Computed properties of Na3VS2Se2 (Fmm2)

Na3VS2Se2 was built from Na3NbS2Se2 (Fmm2; itself a constructed crystal) by replacing Nb by V.

Method
Structure relaxed by HSE06 in our DFT code. Also run on that structure: RPA@r2SCAN (VASP). Relaxed separately: r2SCAN (our DFT code).

Computing times, on virtual CPUs of a shared AMD EPYC server
Method | k-points | One run
HSE06 (our DFT code) | 4×4×4 | 80 s on 2 CPUs
r2SCAN (our DFT code) | 5×5×5 | 76 s on 1 CPU
r2SCAN+rVV10 (our DFT code) | 5×5×5 | 46 s on 1 CPU
OFR2 (VASP) | 5×5×5 | not given
r2SCANh (VASP) | 3×3×3 | not given
RPA@r2SCAN (VASP) | n/a | not given
PBEsol+DMFT (w2dynamics) | 6×6×6 | not given
One run is the wall time to compute the 8-atom cell from scratch, at fixed geometry with those k-points, plus any analysis of its bands, orbitals and charges, which differs between methods. Semilocal runs correct the energies, forces and stresses of HSE06 (our DFT code) and r2SCANh (VASP) for a coarse k-mesh, and a single run's time leaves them out. The RPA's time for a cell covers about twenty starts of its program, on the primitive cell and several k-meshes, which count as one run. DMFT's k-points and times are for primitive cells, which can have fewer atoms, and one run covers its bands and all the iterations of its loop.

The formation energy's elemental references include the S8 molecule. The RPA's numerical error is about 5 meV per atom in a crystal with a clear gap and 15 in one without, or at times three times that, so it doesn't resolve smaller differences.

Structure
The crystal is orthorhombic (Fmm2). Its primitive cell in POSCAR format:
Na3VS2Se2
1.0
0 5.4144 3.673
4.7561 0 3.673
4.7561 5.4144 0
Na S Se V
3 2 2 1
Direct
0.9973 0.9973 0.0027
0.4133 0.4133 0.0867
0.9133 0.9133 0.5867
0.1409 0.5004 0.8591
0.5004 0.1409 0.4996
0.4842 0.8404 0.1596
0.8404 0.4842 0.5158
0.4891 0.4891 0.5109

Properties
Property | HSE06 | r2SCAN | RPA@r2SCAN
Band gap (eV) | 1.67 | 1.01 | n/a
Formation energy (eV/atom) | −1.078 | −1.168 | −1.149
Volume per atom (Å³) | 23.65 | 23.40 | n/a
Harmonic-mean electron mass (m_e) | n/a | 1.066 | n/a
Harmonic-mean hole mass (m_e) | n/a | 0.64 | n/a

In HSE06 the gap is direct. Dynamical mean-field theory (PBEsol+DMFT in w2dynamics; U = 4.9 eV and J = 0.64 eV on V d; a static U of 3 eV on S p and 3 eV on Se p) describes the paramagnet at 600 K. Such results depend on U and J, and a gap is typically 0.6 eV off. The paramagnet is an insulator, whose states are 3% V d just below the gap and 68% just above. It has a gap of about 0.9 eV and no large unscreened d moment.

Stability
At 0 K, HSE06 finds no imaginary vibration at the zone centre, though the machine-learned potential PET-OMAD-S finds a vibration that is very soft or unstable.